Relaxed point defects in In7Ir8K15O30 (C2/m)

Each is one defect in a periodic cell, named by the atoms that it adds and removes. Nearby atoms may have rearranged, and its site needn't be the most stable one. Unless it was free, the lattice is the bulk crystal's, which may come from another functional.

O in place of one K atom (In7Ir8K14O31, charge -2, atomic moments summing to 0.8 μB), loosely relaxed in r2SCAN:
60
Lattice="7.5795 0 -5.821 0.9461 8.232 5.8201 0.9461 -8.232 5.8201" pbc="T T T"
K 6.646 -1.661 -2.871
K 6.319 1.863 -2.927
O 7.612 -3.292 -0.958
O 4.67 -1.679 -1.037
O 7.617 -0.01 -0.977
O 1.921 0.066 -1.045
O 4.654 1.616 -0.94
O 7.61 3.257 -0.944
Ir 2.779 -1.642 -0.09
In 8.522 -8.227 0.002
Ir 8.508 -1.67 0.002
In 5.664 -0.053 0.031
Ir 2.826 1.627 0.049
Ir 8.508 1.624 0.015
In 5.652 3.266 0.042
Ir 8.505 4.911 0.02
In 5.615 -3.398 0.26
O 6.746 -5.165 0.767
O 3.557 -3.168 0.929
O 0.956 -1.721 0.969
O 3.671 -0.072 0.998
O 0.94 1.699 0.992
O 6.717 -1.649 1.09
O 6.699 1.623 1.108
O 6.673 4.98 1.071
O 3.741 3.195 1.156
O 5.44 -4.281 2.325
K 4.744 -8.106 2.917
K 1.927 -3.382 2.925
K 4.73 -1.861 2.928
K 1.801 -0.013 2.873
K 7.623 -0.019 2.94
K 4.722 1.509 2.92
K 1.776 3.26 2.917
K 7.639 3.309 2.939
K 7.633 -3.295 2.986
K 4.74 4.95 2.959
O 2.759 -1.682 4.746
O 2.735 1.62 4.735
O 8.566 1.655 4.718
O 5.707 3.2 4.715
O 5.73 -0.116 4.804
O 2.74 4.979 4.767
O 2.881 -5.01 4.869
O 5.755 -3.212 4.927
O 8.468 -1.725 4.891
Ir 0.979 -4.967 5.745
Ir 6.652 1.577 5.696
In 3.807 -3.328 5.829
In 3.772 -0.04 5.794
In 3.796 3.266 5.795
Ir 6.636 -1.659 5.913
O 4.84 1.594 6.744
O 1.812 -3.321 6.787
O 1.838 -0.013 6.815
O 7.532 0.03 6.822
O 1.832 3.256 6.798
O 4.764 -1.653 6.937
K 3.043 1.76 8.718
K 2.787 -1.643 8.751

O in place of one Ir atom (In7Ir7K15O31, charge -1, atomic moments summing to 1.9 μB), loosely relaxed in r2SCAN:
60
Lattice="7.5795 0 -5.821 0.9461 8.232 5.8201 0.9461 -8.232 5.8201" pbc="T T T"
O 6.121 -0.289 -4.336
K 6.793 -1.924 -2.779
K 6.729 1.723 -2.834
O 7.651 -3.363 -0.956
O 4.681 -1.687 -1.048
O 1.934 -0.023 -0.968
O 7.637 -0.03 -1
O 4.672 1.595 -1.046
O 7.655 3.296 -1.015
In 5.66 3.348 -0.061
Ir 8.509 -4.988 -0.002
In 5.662 -3.284 0.006
Ir 2.827 -1.676 -0.013
In 5.689 -0.007 -0.009
Ir 2.827 1.616 -0.009
Ir 8.503 1.626 -0.029
Ir 8.509 4.914 -0.007
O 6.607 -4.989 0.935
O 3.733 -3.289 1.01
O 1.004 -1.788 1.002
O 3.712 -0.052 0.977
O 6.687 1.612 1.047
O 0.964 1.66 0.957
O 3.738 3.247 1.013
O 6.702 -1.671 1.061
O 6.9 4.731 1.092
O 6.026 -7.532 1.364
K 4.839 5.04 2.701
K 1.81 -0.024 2.831
K 4.63 1.658 2.754
K 1.845 3.324 2.817
K 4.699 -5.16 2.857
K 1.91 -3.394 2.906
K 7.59 -3.32 2.911
K 4.759 -1.621 2.939
K 7.678 3.125 2.918
K 7.569 -0.104 2.978
K 4.566 8.047 3.02
O 5.579 -3.488 4.512
O 5.688 3.294 4.583
O 2.728 -1.662 4.665
O 5.626 0.333 4.661
O 2.714 1.641 4.686
O 2.77 -5.059 4.832
O 8.731 -1.817 4.754
O 2.778 5.015 4.776
O 8.44 1.618 4.872
In 3.846 -3.27 5.727
Ir 6.502 1.753 5.71
In 3.738 3.294 5.681
Ir 0.947 -1.678 5.798
In 3.796 -0.051 5.764
In 0.946 8.137 5.798
O 1.824 -3.341 6.732
O 1.8 -0.003 6.764
O 4.685 1.722 6.759
O 1.813 3.272 6.759
O 4.534 -1.652 6.915
K 2.739 -1.699 8.634
K 2.806 1.593 8.718

O in place of one Ir atom (In7Ir7K15O31, charge -3), loosely relaxed in r2SCAN:
60
Lattice="7.5795 0 -5.821 0.9461 8.232 5.8201 0.9461 -8.232 5.8201" pbc="T T T"
K 6.551 -1.595 -3.028
K 6.69 1.825 -2.849
O 4.709 -1.624 -1.059
O 4.68 1.656 -1.062
O 7.62 -3.27 -1.013
O 1.962 0.019 -0.994
O 7.617 0.038 -1.042
O 7.654 3.362 -0.969
In 5.686 -3.276 0.007
Ir 2.863 -1.607 -0.014
In 5.693 0.061 -0.013
Ir 2.831 1.668 -0.027
Ir 8.507 1.674 -0.022
In 5.635 3.492 -0.045
In 8.427 8.185 0.042
O 6.683 -4.946 1.005
O 3.76 -3.225 1.044
O 1.048 -1.702 1.012
O 3.728 0.031 0.984
O 0.99 1.734 0.967
O 6.683 1.689 1.048
O 3.719 3.272 1.016
O 5.833 5.516 0.969
O 6.705 -1.607 1.057
O 6.703 -7.913 1.198
O 7.137 4.694 1.239
K 4.677 -5.121 2.822
K 1.839 0.042 2.84
K 4.682 1.718 2.81
K 1.821 3.389 2.849
K 1.84 -3.328 2.899
K 4.753 -1.566 2.923
K 7.602 -3.216 2.96
K 7.572 -0.051 3.045
K 7.665 3.131 3.021
K 4.602 4.971 2.976
O 5.509 -3.478 4.42
O 2.725 -1.618 4.647
O 5.633 0.25 4.65
O 2.724 1.688 4.696
O 5.688 3.278 4.709
O 2.786 -4.995 4.805
O 8.726 -1.728 4.77
O 2.859 5.047 4.79
O 8.51 1.697 4.856
In 3.851 -3.222 5.732
In 3.848 -0.029 5.748
Ir 0.951 -4.92 5.807
Ir 0.937 -1.614 5.77
Ir 6.633 1.679 5.815
In 3.786 3.282 5.769
Ir 1.056 4.948 5.818
O 1.815 -3.259 6.734
O 1.809 0.039 6.745
O 4.755 1.653 6.822
O 1.884 3.24 6.825
O 4.439 -1.638 6.968
K 5.707 -0.102 8.591
K 2.735 -1.606 8.706
K 2.836 1.587 8.759

O in place of one Ir atom (In7Ir7K15O31, charge -5), loosely relaxed in r2SCAN:
60
Lattice="7.5795 0 -5.821 0.9461 8.232 5.8201 0.9461 -8.232 5.8201" pbc="T T T"
In 7.306 -0.139 -5.47
O 7.331 -0.193 -3.424
K 6.512 1.882 -2.964
K 6.467 -2.167 -2.876
O 4.717 -1.642 -1.078
O 4.693 1.62 -1.079
O 1.95 -0.023 -1.029
O 7.651 3.19 -0.996
O 7.639 -3.285 -0.935
O 7.695 -0.035 -0.819
Ir 2.836 -1.666 -0.091
Ir 2.809 1.62 -0.083
In 5.654 3.349 -0.081
Ir 8.503 -4.971 -0.044
In 5.642 -3.29 -0.007
In 5.715 -0.003 -0.044
Ir 8.523 -1.675 0.088
Ir 8.512 1.601 0.088
O 6.607 -4.975 0.899
O 1.07 -1.864 0.866
O 3.718 -0.024 0.906
O 0.994 1.716 0.858
O 3.734 -3.263 1.05
O 3.71 3.249 0.994
O 6.761 4.706 1.023
O 6.669 -1.686 1.137
O 6.651 1.584 1.113
K 4.714 5.034 2.72
K 4.644 -5.114 2.813
K 4.631 1.725 2.775
K 1.792 3.23 2.848
K 4.808 8.157 2.827
K 1.787 -3.262 2.886
K 4.711 -1.604 2.925
K 1.985 -0.001 2.872
K 7.629 3.148 2.901
K 7.623 -3.285 2.99
K 7.553 -0.106 3.135
O 5.521 -3.489 4.478
O 5.583 3.452 4.544
O 5.481 0.244 4.554
O 2.707 -1.671 4.743
O 2.838 4.964 4.714
O 2.773 -5.007 4.769
O 8.63 -1.754 4.796
O 2.694 1.633 4.774
O 8.447 1.683 4.805
Ir 6.498 1.734 5.617
In 3.743 3.288 5.733
In 3.816 -3.269 5.752
In 3.823 -0.055 5.807
Ir 0.958 4.872 5.771
O 7.207 0.314 6.723
O 1.837 -3.376 6.802
O 4.7 1.681 6.79
O 1.841 -0.021 6.891
O 1.872 3.252 6.851
O 4.476 -1.677 6.98
K 2.764 -1.644 8.81
K 2.786 1.556 8.812

O in place of one Ir atom (In7Ir7K15O31, charge -2, atomic moments summing to 0.9 μB), loosely relaxed in r2SCAN:
60
Lattice="7.5795 0 -5.821 0.9461 8.232 5.8201 0.9461 -8.232 5.8201" pbc="T T T"
K 6.802 -1.8 -2.774
K 6.765 1.768 -2.781
O 4.671 -1.654 -1.057
O 7.64 -3.354 -0.969
O 1.912 -0.021 -0.967
O 7.635 -0.011 -1.007
O 4.668 1.608 -1.046
O 7.667 3.308 -0.996
Ir 8.504 -4.986 0.006
In 5.646 -3.302 -0.006
Ir 2.819 -1.656 -0.014
Ir 8.521 -1.673 -0.026
In 5.677 -0.001 0.001
Ir 2.807 1.614 -0.011
Ir 8.509 1.629 -0.015
In 5.661 3.361 -0.039
Ir 8.524 4.908 0.008
In 8.376 8.114 0.062
O 6.634 -4.958 0.985
O 3.729 -3.264 1.036
O 0.998 -1.761 1.014
O 3.706 -0.035 0.982
O 0.949 1.649 0.979
O 3.734 3.251 1.016
O 6.692 -1.662 1.054
O 6.683 1.612 1.052
O 6.926 4.712 1.119
O 6.554 7.354 1.131
O 6.498 -7.56 1.254
K 4.879 5.116 2.677
K 4.698 -5.124 2.845
K 1.863 -0.004 2.843
K 4.648 1.694 2.786
K 1.865 3.364 2.826
K 1.88 -3.397 2.906
K 7.589 -3.3 2.904
K 4.766 -1.616 2.95
K 7.555 -0.101 3.023
K 7.647 3.129 2.961
O 5.583 -3.488 4.528
O 5.593 0.273 4.624
O 5.628 3.332 4.598
O 8.763 -1.863 4.732
O 2.718 -1.669 4.658
O 2.707 1.656 4.701
O 2.766 -5.058 4.825
O 2.786 5.014 4.799
O 8.461 1.639 4.858
In 3.831 -3.272 5.732
In 3.833 -0.052 5.75
Ir 6.536 1.751 5.73
In 3.76 3.283 5.713
O 1.815 -3.325 6.742
O 1.805 -0.004 6.757
O 4.71 1.692 6.796
O 1.826 3.258 6.791
O 4.472 -1.67 6.932
K 2.777 -1.639 8.683
K 5.636 -0.078 8.672
K 2.806 1.569 8.75

O in place of one Ir atom (In7Ir7K15O31, charge -4, atomic moments summing to 0.9 μB), loosely relaxed in r2SCAN:
60
Lattice="7.5795 0 -5.821 0.9461 8.232 5.8201 0.9461 -8.232 5.8201" pbc="T T T"
O 6.887 -0.021 -3.572
K 6.55 2.098 -2.859
K 6.628 -2.146 -2.843
O 4.713 -1.664 -1.067
O 4.696 1.634 -1.062
O 1.972 -0.027 -1.001
O 7.639 -3.331 -0.911
O 7.668 -0.048 -0.87
O 7.682 3.253 -0.943
Ir 2.822 1.626 -0.059
Ir 8.511 -4.99 -0.02
In 5.645 -3.301 0.015
Ir 2.846 -1.666 -0.04
In 5.699 0 -0.04
In 5.661 3.382 -0.042
Ir 8.514 -1.686 0.064
Ir 8.505 1.598 0.068
In 8.334 8.108 0.243
O 6.591 -5.04 0.894
O 3.708 -0.016 0.947
O 1.009 1.695 0.893
O 1.073 -1.819 0.969
O 3.708 3.279 0.994
O 3.741 -3.283 1.061
O 6.669 -1.69 1.12
O 6.652 1.584 1.103
O 6.769 4.738 1.082
K 4.572 1.731 2.735
K 4.61 -5.119 2.845
K 4.752 5.043 2.757
K 4.976 8.155 2.768
K 1.839 -3.354 2.909
K 4.677 -1.59 2.909
K 1.724 -0.009 2.863
K 7.629 3.128 2.904
K 1.822 3.283 2.86
K 7.629 -3.203 3.014
K 7.555 -0.113 3.103
O 5.536 -3.484 4.474
O 5.459 0.306 4.5
O 5.618 3.366 4.608
O 2.693 -1.672 4.713
O 2.768 -5.02 4.795
O 8.699 -1.768 4.803
O 2.685 1.623 4.754
O 8.475 1.661 4.804
O 2.842 4.974 4.771
Ir 6.528 1.68 5.629
In 3.822 -3.257 5.745
In 3.739 3.269 5.742
In 3.804 -0.061 5.774
Ir 0.978 4.882 5.843
O 7.145 0.094 6.425
O 1.831 -3.37 6.801
O 4.741 1.649 6.775
O 1.825 -0.033 6.857
O 1.874 3.212 6.872
O 4.506 -1.659 6.954
K 2.821 -1.642 8.798
K 2.82 1.516 8.797

O in place of one In atom (In6Ir8K15O31, charge +1), loosely relaxed in r2SCAN:
60
Lattice="7.5795 0 -5.821 0.9461 8.232 5.8201 0.9461 -8.232 5.8201" pbc="T T T"
K 6.721 -1.566 -3.072
K 6.719 1.595 -3.032
K 3.785 -0.003 -2.905
O 7.625 -3.306 -0.964
O 4.655 -1.636 -1.024
O 7.649 -0.004 -0.993
O 4.662 1.631 -1.035
O 7.635 3.307 -0.977
O 2.203 -0.022 -0.918
Ir 8.514 -4.971 0.008
In 5.683 -3.278 0.016
Ir 2.811 -1.617 0.029
In 5.708 0.002 -0.001
Ir 2.818 1.613 0.02
In 5.684 3.287 -0.007
O 6.666 -4.999 1.039
O 1.128 -1.893 1.013
O 3.733 0 1.033
O 1.078 1.883 1.008
O 3.726 3.229 1.039
O 6.669 5.016 1.002
O 3.731 -3.223 1.051
O 6.706 -1.651 1.065
O 6.699 1.662 1.057
K 1.803 0.005 2.786
K 4.724 -4.971 2.921
K 7.642 -3.296 2.897
K 4.735 -1.605 2.923
K 7.573 0.034 2.935
K 4.731 1.621 2.915
K 7.612 3.359 2.852
K 4.762 4.957 2.91
K 1.866 -3.399 2.974
K 1.876 3.355 2.972
O 2.767 -1.652 4.735
O 2.77 1.651 4.746
O 2.799 -5.048 4.823
O 5.753 -3.219 4.77
O 9.217 -0.525 4.787
O 5.761 0.022 4.841
O 5.749 3.226 4.797
O 2.835 5.019 4.841
O 8.481 -1.757 4.948
O 8.345 1.934 4.875
In 3.792 -3.291 5.792
Ir 0.946 -1.653 5.807
In 3.761 0.004 5.807
Ir 0.946 1.644 5.814
Ir 6.678 1.633 5.845
In 3.799 3.271 5.834
Ir 6.636 -1.608 5.852
Ir 0.985 4.933 5.856
O 1.839 -3.317 6.771
O 1.819 -0.007 6.791
O 7.33 0.038 6.814
O 1.844 3.271 6.79
O 4.802 -1.646 6.852
O 4.824 1.626 6.864
K 2.85 -1.681 8.721
K 2.708 1.438 8.988

O in place of one In atom (In6Ir8K15O31, charge -1, atomic moments summing to 1.9 μB), loosely relaxed in r2SCAN:
60
Lattice="7.5795 0 -5.821 0.9461 8.232 5.8201 0.9461 -8.232 5.8201" pbc="T T T"
K 6.725 -1.55 -3.12
K 6.72 1.585 -3.088
K 3.785 0.001 -2.906
O 4.701 -1.636 -1.05
O 4.707 1.638 -1.054
O 7.618 -3.279 -0.983
O 7.65 -0.007 -1.009
O 7.63 3.287 -0.989
O 2.208 -0.014 -0.93
Ir 8.519 -4.944 0.013
In 5.682 -3.276 0.004
Ir 2.836 -1.624 0.038
In 5.715 0.003 -0.015
Ir 2.842 1.629 0.031
In 5.686 3.29 -0.015
O 6.652 -4.977 1.027
O 3.768 0.004 1.032
O 1.073 1.868 1.029
O 6.655 5.006 0.997
O 3.762 -3.254 1.087
O 1.121 -1.879 1.053
O 6.707 -1.644 1.076
O 6.702 1.66 1.062
O 3.763 3.268 1.079
K 1.803 0.004 2.741
K 4.719 -5.001 2.923
K 7.637 -3.308 2.892
K 4.733 -1.606 2.922
K 4.73 1.625 2.916
K 7.614 3.369 2.856
K 4.764 4.983 2.915
K 1.866 -3.412 2.97
K 7.556 0.05 2.962
K 1.873 3.356 2.966
O 5.727 -3.239 4.742
O 2.764 -1.647 4.727
O 9.204 -0.58 4.722
O 2.769 1.644 4.733
O 2.815 -5.028 4.842
O 5.736 0.022 4.848
O 5.714 3.253 4.765
O 8.451 -1.803 4.889
O 8.34 1.942 4.856
O 2.841 5.006 4.863
In 3.796 -3.288 5.803
Ir 0.947 -1.648 5.812
In 3.755 0.006 5.821
Ir 0.947 1.642 5.809
Ir 6.651 1.645 5.844
In 3.795 3.271 5.849
Ir 6.629 -1.608 5.852
Ir 0.977 4.929 5.864
O 1.856 -3.285 6.797
O 1.818 -0.004 6.803
O 7.348 0.037 6.845
O 1.848 3.248 6.809
O 4.775 -1.643 6.865
O 4.768 1.626 6.894
K 2.882 -1.694 8.743
K 2.694 1.409 9.071

O in place of one In atom (In6Ir8K15O31, charge -3), loosely relaxed in r2SCAN:
60
Lattice="7.5795 0 -5.821 0.9461 8.232 5.8201 0.9461 -8.232 5.8201" pbc="T T T"
K 6.609 -1.553 -2.752
K 3.83 -0.008 -2.822
K 6.602 1.542 -2.752
O 4.539 -1.874 -1.229
O 4.523 1.866 -1.239
O 1.87 -0.007 -1.116
O 7.706 -3.261 -0.994
O 7.83 -0.004 -1.005
O 7.702 3.249 -0.988
Ir 2.797 -1.66 -0.116
Ir 2.784 1.65 -0.117
Ir 8.518 -4.937 -0.016
In 5.707 -3.123 0.012
In 5.699 3.086 0.016
Ir 8.516 4.926 -0.014
O 3.527 0.004 0.875
O 6.672 -5.012 0.99
O 3.706 -3.179 1.022
O 0.933 -1.681 0.964
O 4.984 0.063 0.972
O 0.929 1.672 0.965
O 3.699 3.168 1.021
O 6.667 4.994 0.987
O 6.941 -1.904 1.184
O 6.949 1.884 1.19
K 7.499 -0.01 2.727
K 4.719 -4.821 2.798
K 4.862 -1.61 2.836
K 4.72 4.823 2.794
K 1.849 -3.221 2.871
K 1.908 -0.002 2.86
K 4.868 1.641 2.883
K 1.844 3.214 2.87
K 7.685 -3.455 2.979
K 7.69 3.444 2.974
O 2.878 -1.632 4.675
O 2.883 1.625 4.675
O 2.774 -4.956 4.753
O 5.764 -3.252 4.787
O 8.466 -1.719 4.805
O 5.781 -0.006 4.84
O 8.468 1.705 4.807
O 5.771 3.249 4.798
O 2.778 4.948 4.759
In 3.82 -3.308 5.762
Ir 1.019 -1.656 5.819
Ir 6.644 -1.666 5.836
In 3.83 -0.006 5.791
In 9.427 -0.007 5.793
Ir 1.021 1.645 5.821
Ir 6.644 1.651 5.838
In 3.819 3.299 5.769
O 1.89 -3.352 6.803
O 1.926 -0.008 6.823
O 7.517 -0.008 6.843
O 1.89 3.342 6.806
O 4.791 -1.67 6.888
O 4.792 1.66 6.89
K 2.778 -1.691 8.711
K 2.778 1.676 8.711

O in place of one In atom (In6Ir8K15O31, charge -5), loosely relaxed in r2SCAN:
60
Lattice="7.5795 0 -5.821 0.9461 8.232 5.8201 0.9461 -8.232 5.8201" pbc="T T T"
K 6.598 1.629 -2.882
K 6.598 -1.455 -2.725
O 4.456 1.727 -1.38
O 4.523 -1.89 -1.274
O 1.762 -0.045 -1.234
O 7.725 -3.181 -0.978
O 7.69 3.141 -0.951
O 7.808 0.054 -0.914
Ir 2.707 -1.684 -0.195
Ir 2.697 1.594 -0.194
Ir 8.491 4.902 -0.058
Ir 8.512 -4.901 -0.04
In 5.69 -3.072 0.038
In 5.762 1.975 0.191
O 0.883 -1.709 0.909
O 3.073 -0.059 0.89
O 0.884 1.689 0.92
O 3.694 3.052 0.943
O 6.688 -4.992 1.014
O 3.665 -3.154 0.987
O 6.76 5.141 1.046
O 6.981 -2.02 1.263
O 5.533 0.318 1.252
O 7.42 2.055 1.458
K 4.702 -1.397 2.641
K 4.761 4.759 2.664
K 4.712 -4.742 2.838
K 1.856 -3.152 2.847
K 7.52 -0.07 2.773
K 1.841 3.166 2.826
K 1.81 0.024 2.941
K 4.68 8.153 2.916
K 7.623 -3.521 3.123
K 4.899 1.741 3.057
K 7.647 3.688 3.054
O 5.657 -3.023 4.637
O 2.947 1.583 4.611
O 2.795 4.82 4.604
O 2.75 -4.891 4.671
O 2.839 -1.61 4.699
O 8.443 -1.717 4.781
O 8.436 1.743 4.81
O 5.771 0.036 4.858
O 5.808 3.303 4.869
In 3.891 -3.354 5.718
In 3.825 3.305 5.742
Ir 6.644 -1.636 5.834
In 3.849 -0.026 5.788
In 9.413 -0.013 5.759
Ir 1.039 -1.644 5.866
Ir 1.168 1.668 5.856
Ir 6.651 1.676 5.879
O 1.915 -3.36 6.789
O 1.959 3.408 6.792
O 4.788 -1.689 6.888
O 2.002 -0.018 6.874
O 7.547 0.018 6.876
O 4.78 1.689 6.91
K 2.739 -1.764 8.688
K 2.669 1.732 8.695

O in place of one In atom (In6Ir8K15O31, charge -2, atomic moments summing to 0.9 μB), loosely relaxed in r2SCAN:
60
Lattice="7.5795 0 -5.821 0.9461 8.232 5.8201 0.9461 -8.232 5.8201" pbc="T T T"
K 6.59 -1.566 -2.797
K 3.826 -0.006 -2.823
K 6.585 1.556 -2.797
O 4.553 -1.862 -1.216
O 4.544 1.854 -1.222
O 1.883 -0.006 -1.102
O 7.699 -3.238 -1.003
O 7.892 -0.003 -0.953
O 7.696 3.227 -1
Ir 2.806 -1.662 -0.111
Ir 2.797 1.653 -0.114
Ir 8.519 -4.926 -0.023
In 5.7 -3.133 0.01
In 5.694 3.11 0.014
Ir 8.516 4.916 -0.021
O 3.559 0.002 0.866
O 6.669 -4.997 0.977
O 3.71 -3.186 1.023
O 0.932 -1.696 0.958
O 5.011 0.039 0.993
O 0.93 1.688 0.959
O 3.705 3.176 1.023
O 6.665 4.983 0.977
O 6.976 -1.896 1.174
O 6.982 1.883 1.176
K 4.717 -4.839 2.804
K 1.91 -0.003 2.81
K 7.492 -0.007 2.78
K 4.718 4.837 2.801
K 1.85 -3.246 2.858
K 4.852 -1.624 2.854
K 4.85 1.64 2.885
K 1.846 3.238 2.857
K 7.681 -3.453 2.985
K 7.684 3.443 2.984
O 2.837 -1.625 4.692
O 2.838 1.617 4.694
O 2.781 -4.953 4.765
O 5.762 -3.249 4.783
O 8.47 -1.725 4.812
O 5.774 -0.005 4.846
O 8.471 1.713 4.814
O 5.765 3.244 4.79
O 2.783 4.945 4.77
In 3.826 -3.308 5.761
Ir 6.642 -1.665 5.834
Ir 1.001 -1.641 5.819
In 3.83 -0.005 5.802
In 9.433 -0.006 5.792
Ir 1.001 1.63 5.82
Ir 6.642 1.653 5.836
In 3.826 3.299 5.766
O 1.866 -3.307 6.775
O 1.91 -0.007 6.84
O 7.516 -0.006 6.836
O 1.866 3.298 6.777
O 4.786 -1.671 6.879
O 4.786 1.661 6.881
K 2.792 -1.687 8.735
K 2.793 1.674 8.735

O in place of one In atom (In6Ir8K15O31, charge -4, atomic moments summing to 0.9 μB), loosely relaxed in r2SCAN:
60
Lattice="7.5795 0 -5.821 0.9461 8.232 5.8201 0.9461 -8.232 5.8201" pbc="T T T"
K 6.577 1.569 -2.817
K 6.599 -1.505 -2.72
O 4.45 1.796 -1.332
O 4.54 -1.875 -1.229
O 1.799 -0.035 -1.167
O 7.716 -3.23 -0.977
O 7.855 0.023 -0.973
O 7.671 3.165 -0.94
Ir 2.749 -1.67 -0.151
Ir 2.723 1.611 -0.158
Ir 8.513 -4.932 -0.017
In 5.7 -3.138 0.024
Ir 8.482 4.886 -0.024
In 5.718 2.509 0.156
O 0.903 -1.712 0.926
O 3.355 -0.03 0.852
O 6.67 -5.011 1.015
O 3.687 -3.161 1.005
O 5.514 0.581 1.043
O 0.896 1.665 0.951
O 3.681 3.111 0.976
O 6.664 4.989 0.986
O 6.94 -1.953 1.207
O 7.33 1.938 1.4
K 4.797 -1.35 2.573
K 4.731 4.809 2.731
K 4.701 -4.753 2.824
K 7.518 -0.087 2.781
K 1.859 -3.186 2.86
K 1.862 0.001 2.853
K 1.819 3.192 2.854
K 7.675 3.592 3.04
K 4.706 8.178 2.956
K 7.632 -3.496 3.062
K 4.864 1.716 3.057
O 2.922 1.598 4.625
O 2.741 -4.936 4.713
O 5.672 -3.101 4.656
O 2.851 -1.621 4.676
O 2.763 4.877 4.7
O 8.442 -1.747 4.8
O 8.444 1.713 4.821
O 5.79 3.269 4.847
O 5.785 0.002 4.856
In 3.855 -3.334 5.713
Ir 1.027 -1.656 5.842
Ir 6.622 -1.685 5.828
In 3.843 -0.033 5.782
In 9.401 -0.028 5.782
Ir 1.128 1.638 5.833
In 3.812 3.303 5.77
Ir 6.641 1.65 5.87
O 1.902 -3.359 6.795
O 1.977 -0.031 6.845
O 1.927 3.366 6.817
O 4.777 -1.692 6.885
O 7.519 -0.019 6.87
O 4.773 1.667 6.896
K 2.759 -1.74 8.704
K 2.71 1.688 8.708

K in place of one O atom (In7Ir8K16O29, charge +1), loosely relaxed in r2SCAN:
60
Lattice="7.5795 0 -5.821 0.9461 8.232 5.8201 0.9461 -8.232 5.8201" pbc="T T T"
K 5.902 -1.674 -3.036
K 6.672 1.645 -2.978
O 1.941 0.011 -1.061
O 4.7 1.644 -1.076
O 7.667 -3.257 -1.024
O 4.551 -1.651 -0.998
O 7.663 0.001 -1.025
O 7.643 3.3 -0.998
In 5.683 -3.273 -0.01
Ir 2.684 -1.658 0.036
In 5.688 -0.003 -0.017
Ir 2.85 1.621 -0.037
In 5.693 3.288 -0.024
O 6.688 -4.998 0.943
O 3.721 -0.024 0.946
O 0.984 1.72 0.935
O 6.655 4.999 0.914
O 6.694 -1.645 1.048
O 6.724 1.649 1.031
O 3.723 -3.218 1.051
O 3.75 3.19 1.059
K 2.224 0.628 2.789
K 4.864 -4.975 2.872
K 2.114 -3.848 2.899
K 7.607 -3.295 2.883
K 0.913 -1.614 2.937
K 4.71 -1.598 2.886
K 7.596 0 2.928
K 4.922 1.638 2.906
K 7.653 3.322 2.891
K 1.789 3.451 2.908
K 4.585 4.849 2.912
O 5.701 -3.237 4.723
O 8.461 -1.691 4.748
O 2.752 -1.635 4.712
O 5.746 3.261 4.741
O 2.856 -5.05 4.848
O 5.736 0.012 4.816
O 2.819 1.733 4.804
O 8.514 1.668 4.842
O 2.788 5.025 4.809
Ir 0.957 -4.959 5.781
In 3.796 -3.293 5.79
Ir 0.955 -1.635 5.845
Ir 6.622 -1.642 5.757
In 3.787 0.015 5.81
Ir 6.659 1.648 5.794
Ir 0.956 1.682 5.796
In 3.821 3.312 5.808
Ir 1.009 5.043 5.828
In 1.011 8.09 5.85
O 1.836 -3.29 6.767
O 1.837 0.021 6.794
O 7.487 0 6.765
O 1.83 3.321 6.766
O 4.804 -1.656 6.861
O 4.802 1.682 6.864
K 2.788 -1.637 8.706
K 5.579 0.096 8.723
K 2.756 1.54 8.753

K in place of one O atom (In7Ir8K16O29, charge -1, atomic moments summing to 1.9 μB), loosely relaxed in r2SCAN:
60
Lattice="7.5795 0 -5.821 0.9461 8.232 5.8201 0.9461 -8.232 5.8201" pbc="T T T"
K 6.022 -1.654 -3.206
K 6.622 1.544 -3.096
O 7.529 3.02 -1.2
O 4.811 -1.65 -1.132
O 4.694 1.613 -1.107
O 7.685 -3.25 -1.033
O 1.933 0.018 -1.009
O 7.704 -0.047 -1.018
In 5.702 -3.249 -0.052
In 5.721 -0.032 -0.062
In 5.718 3.248 -0.097
Ir 2.864 1.64 -0.034
Ir 2.727 -1.627 0.103
In 0.098 -0.207 0.226
O 6.579 4.971 0.849
O 6.677 -4.984 0.904
O 1.02 1.823 0.934
O 3.783 0.019 0.954
O 6.726 1.62 1.024
O 3.789 3.219 1.045
O 3.791 -3.242 1.058
O 6.719 -1.657 1.091
K 4.896 -4.999 2.839
K 2.137 -3.945 2.813
K 2.161 0.614 2.753
K 7.629 -3.334 2.903
K 4.704 -1.591 2.864
K 4.888 1.652 2.864
K 7.636 3.34 2.867
K 4.61 4.927 2.926
K 1.015 -1.708 2.968
K 7.591 0.01 2.959
K 1.818 3.459 2.953
O 5.673 -3.264 4.666
O 2.777 -1.643 4.74
O 5.715 3.301 4.689
O 2.866 -5.035 4.83
O 8.437 -1.655 4.751
O 5.682 0.034 4.776
O 2.823 1.705 4.78
O 8.497 1.68 4.84
O 2.785 5.06 4.864
Ir 6.575 -1.634 5.71
Ir 0.963 -4.94 5.764
In 3.808 -3.302 5.79
In 3.772 0.02 5.821
Ir 0.948 1.63 5.774
Ir 6.616 1.669 5.75
In 3.8 3.332 5.78
Ir 0.975 -1.651 5.872
Ir 0.966 5.052 5.864
O 7.338 0.024 6.714
O 1.788 3.293 6.727
O 1.862 -3.305 6.792
O 4.77 -1.655 6.857
O 1.862 0.002 6.853
O 4.765 1.695 6.867
K 2.774 -1.645 8.788
K 5.562 0.04 8.756
K 2.739 1.491 8.835
